Relaxed structures: I4/mmm NbPd3(001) on P63/mmc WSe2(0001)

3 cells of NbPd3(001) on 5 of WSe2(0001), with [110] along [1-100]; the film is strained by +3.7% and −0.2% in the plane and −1.7% along its normal. The learned potential PET-MAD placed the film on the substrate, for up to three pairs of terminations. DFT then relaxed up to 6 Å on each side of the interface, with the rest of the substrate held and the rest of the film rigid, and the same atoms of each slab alone.

The interface (9 Nb, 27 Pd, 40 Se and 20 W atoms), relaxed in r2SCAN+rVV10:
96
Lattice="0 5.7146 0 -8.2483 -2.8573 0 0 0 50.4" pbc="T T F"
Se -6.592 -1.912 7.549
Se -8.242 0.946 7.549
Se -4.942 0.946 7.549
Se -1.643 0.946 7.549
Se -3.293 3.803 7.549
W -8.245 -0.959 9.213
W -4.945 -0.959 9.213
W -6.595 1.898 9.213
W -3.296 1.898 9.213
W -1.646 4.755 9.213
Se -6.595 -1.912 10.873
Se -8.245 0.945 10.873
Se -4.945 0.945 10.873
Se -1.646 0.945 10.873
Se -3.296 3.802 10.873
Se -4.949 -0.952 14.189
Se -6.599 1.905 14.189
Se -3.299 1.905 14.189
Se 0 1.905 14.189
Se -1.65 4.762 14.189
W -6.599 -1.905 15.855
W -4.949 0.952 15.855
W -1.65 0.952 15.855
W -3.299 3.81 15.855
W 0 3.81 15.855
Se -4.949 -0.952 17.521
Se -6.599 1.905 17.521
Se -3.299 1.905 17.521
Se 0 1.905 17.521
Se -1.65 4.762 17.521
Se -6.599 -1.905 20.731
Se -4.949 0.952 20.731
Se -1.65 0.952 20.731
Se -3.299 3.81 20.731
Se 0 3.81 20.731
W -4.949 -0.952 22.397
W -6.599 1.905 22.397
W -3.299 1.905 22.397
W 0 1.905 22.397
W -1.65 4.762 22.397
Se -6.599 -1.905 24.063
Se -4.949 0.952 24.063
Se -1.65 0.952 24.063
Se -3.299 3.81 24.063
Se 0 3.81 24.063
Se -4.928 -0.956 27.283
Se -6.579 1.899 27.326
Se -3.271 1.903 27.28
Se -1.621 4.757 27.331
Se -8.225 -0.947 27.359
W -6.535 -1.909 28.984
W -4.898 0.942 28.956
W -8.22 0.977 29.017
W -1.667 0.955 28.986
W -3.3 3.795 28.959
Se -8.223 -0.953 30.666
Se -4.925 -0.944 30.652
Se -6.537 1.915 30.694
Se -3.274 1.915 30.66
Se -1.658 4.773 30.695
Pd -5.364 -0.842 33.113
Pd -2.744 2.022 33.124
Pd -8.179 2.062 33.238
Nb -2.559 -0.886 33.271
Nb -8.191 -0.836 33.288
Nb -5.547 1.98 33.267
Pd -4.056 0.565 35.112
Pd -4.059 3.423 35.117
Pd -6.788 -2.253 35.154
Pd -6.792 0.564 35.154
Pd -1.323 0.603 35.161
Pd -1.316 3.423 35.16
Nb -5.419 -0.852 37.141
Pd -8.178 -0.847 37.121
Pd -2.689 -0.85 37.106
Nb -8.179 2.014 37.141
Pd -5.425 2.006 37.105
Nb -2.691 2.004 37.144
Pd -6.805 -2.277 39.059
Pd -6.805 0.58 39.059
Pd -4.055 0.581 39.059
Pd -1.306 0.58 39.059
Pd -4.056 3.437 39.059
Pd -1.306 3.438 39.059
Pd -5.432 -0.848 41.035
Pd -8.181 2.009 41.035
Pd -2.682 2.009 41.035
Nb -8.176 -0.842 41.061
Nb -2.677 -0.842 41.061
Nb -5.427 2.015 41.061
Pd -6.803 -2.276 42.865
Pd -6.803 0.582 42.864
Pd -4.054 0.581 42.865
Pd -1.304 0.583 42.864
Pd -4.053 3.44 42.864
Pd -1.304 3.439 42.865

The strained slab of I4/mmm NbPd3(001) alone (9 Nb and 27 Pd atoms), relaxed in r2SCAN+rVV10:
36
Lattice="0 5.7146 0 -8.2483 -2.8573 0 0 0 23.04" pbc="T T F"
Pd -5.431 -0.852 6.697
Pd -8.179 2.008 6.697
Pd -2.679 2.005 6.697
Nb -8.172 -0.866 6.755
Nb -2.674 -0.861 6.755
Nb -5.422 1.997 6.755
Pd -6.8 -2.287 8.634
Pd -6.801 0.571 8.641
Pd -4.051 0.57 8.632
Pd -1.302 0.571 8.643
Pd -4.051 3.429 8.642
Pd -1.301 3.428 8.632
Pd -8.175 -0.858 10.604
Nb -5.426 -0.858 10.633
Pd -2.677 -0.859 10.604
Nb -8.175 1.999 10.633
Pd -5.426 1.998 10.604
Nb -2.676 2 10.633
Pd -6.801 -2.287 12.548
Pd -6.801 0.57 12.548
Pd -4.051 0.571 12.548
Pd -1.302 0.57 12.548
Pd -4.051 3.427 12.548
Pd -1.302 3.428 12.548
Pd -5.428 -0.858 14.525
Pd -8.177 1.999 14.525
Pd -2.678 1.999 14.525
Nb -8.172 -0.852 14.55
Nb -2.673 -0.852 14.55
Nb -5.423 2.005 14.55
Pd -6.799 -2.286 16.354
Pd -6.798 0.573 16.354
Pd -4.05 0.571 16.354
Pd -1.3 0.573 16.354
Pd -4.049 3.43 16.354
Pd -1.3 3.429 16.354

The interface (9 Nb, 27 Pd, 40 Se and 20 W atoms), relaxed in r2SCAN+rVV10:
96
Lattice="0 5.7146 0 -8.2483 -2.8573 0 0 0 50.4" pbc="T T F"
Se -6.592 -1.912 7.507
Se -8.242 0.946 7.507
Se -4.942 0.946 7.507
Se -1.643 0.946 7.507
Se -3.293 3.803 7.507
W -8.245 -0.959 9.171
W -4.945 -0.959 9.171
W -6.595 1.898 9.171
W -3.296 1.898 9.171
W -1.646 4.755 9.171
Se -6.595 -1.912 10.832
Se -8.245 0.945 10.832
Se -4.945 0.945 10.832
Se -1.646 0.945 10.832
Se -3.296 3.802 10.832
Se -4.949 -0.952 14.147
Se -6.599 1.905 14.147
Se -3.299 1.905 14.147
Se 0 1.905 14.147
Se -1.65 4.762 14.147
W -6.599 -1.905 15.814
W -4.949 0.952 15.814
W -1.65 0.952 15.814
W -3.299 3.81 15.814
W 0 3.81 15.814
Se -4.949 -0.952 17.48
Se -6.599 1.905 17.48
Se -3.299 1.905 17.48
Se 0 1.905 17.48
Se -1.65 4.762 17.48
Se -6.599 -1.905 20.689
Se -4.949 0.952 20.689
Se -1.65 0.952 20.689
Se -3.299 3.81 20.689
Se 0 3.81 20.689
W -4.949 -0.952 22.355
W -6.599 1.905 22.355
W -3.299 1.905 22.355
W 0 1.905 22.355
W -1.65 4.762 22.355
Se -6.599 -1.905 24.022
Se -4.949 0.952 24.022
Se -1.65 0.952 24.022
Se -3.299 3.81 24.022
Se 0 3.81 24.022
Se -4.966 -0.92 27.305
Se -6.615 1.934 27.297
Se -3.321 1.925 27.307
Se -0.026 1.934 27.298
Se -1.676 4.793 27.305
W -6.622 -1.874 28.96
W -4.973 0.985 28.977
W -1.669 0.983 28.976
W -3.321 3.826 28.969
W -0.019 3.843 28.961
Se -4.971 -0.931 30.633
Se -0.007 1.948 30.637
Se -6.634 1.95 30.642
Se -1.674 4.783 30.635
Se -3.319 1.934 30.669
Pd -7.526 -0.857 33.177
Pd -4.762 -0.829 33.169
Pd -7.497 2.002 33.18
Pd -4.753 2.029 33.207
Pd -2.025 2.031 33.2
Pd -2.008 4.888 33.17
Pd -6.141 0.57 35.041
Nb -3.386 0.588 35.04
Pd -0.635 0.575 35.042
Nb -6.14 3.443 35.038
Nb -0.634 3.442 35.035
Pd -3.386 3.471 35.046
Pd -7.516 -0.844 37.027
Pd -4.764 -0.841 37.033
Pd -7.506 2.013 37.028
Pd -4.76 2.016 37.023
Pd -2.014 2.017 37.026
Pd -2.009 4.872 37.03
Nb -6.138 0.588 38.941
Nb -0.639 0.588 38.941
Nb -3.388 3.445 38.941
Pd -3.385 0.585 38.977
Pd -6.135 3.442 38.977
Pd -0.636 3.442 38.977
Pd -7.507 -0.842 40.944
Pd -4.76 -0.844 40.943
Pd -7.51 2.014 40.943
Pd -4.758 2.015 40.944
Pd -2.011 2.014 40.943
Pd -2.008 4.872 40.944
Nb -3.381 0.588 42.804
Nb -6.13 3.445 42.804
Nb -0.631 3.445 42.804
Pd -6.137 0.589 42.876
Pd -0.638 0.589 42.876
Pd -3.388 3.446 42.876

The strained slab of I4/mmm NbPd3(001) alone (9 Nb and 27 Pd atoms), relaxed in r2SCAN+rVV10:
36
Lattice="0 5.7146 0 -8.2483 -2.8573 0 0 0 23.04" pbc="T T F"
Pd -7.511 -0.848 6.702
Pd -4.762 -0.847 6.697
Pd -7.511 2.009 6.697
Pd -4.761 2.009 6.702
Pd -2.012 2.01 6.699
Pd -2.012 4.866 6.701
Pd -6.137 0.581 8.51
Nb -3.387 0.58 8.522
Pd -0.638 0.579 8.51
Nb -6.136 3.438 8.522
Pd -3.387 3.439 8.51
Nb -0.637 3.439 8.522
Pd -7.511 -0.848 10.503
Pd -4.762 -0.848 10.504
Pd -7.511 2.009 10.504
Pd -4.761 2.009 10.503
Pd -2.013 2.01 10.504
Pd -2.012 4.866 10.503
Nb -6.138 0.581 12.417
Nb -0.64 0.581 12.417
Nb -3.389 3.439 12.417
Pd -3.386 0.579 12.453
Pd -6.135 3.436 12.453
Pd -0.636 3.436 12.453
Pd -7.508 -0.849 14.42
Pd -4.761 -0.85 14.419
Pd -7.51 2.007 14.419
Pd -4.758 2.009 14.42
Pd -2.011 2.007 14.419
Pd -2.009 4.866 14.42
Nb -3.382 0.582 16.28
Nb -6.131 3.439 16.28
Nb -0.632 3.439 16.28
Pd -6.138 0.583 16.352
Pd -0.639 0.583 16.352
Pd -3.389 3.44 16.352
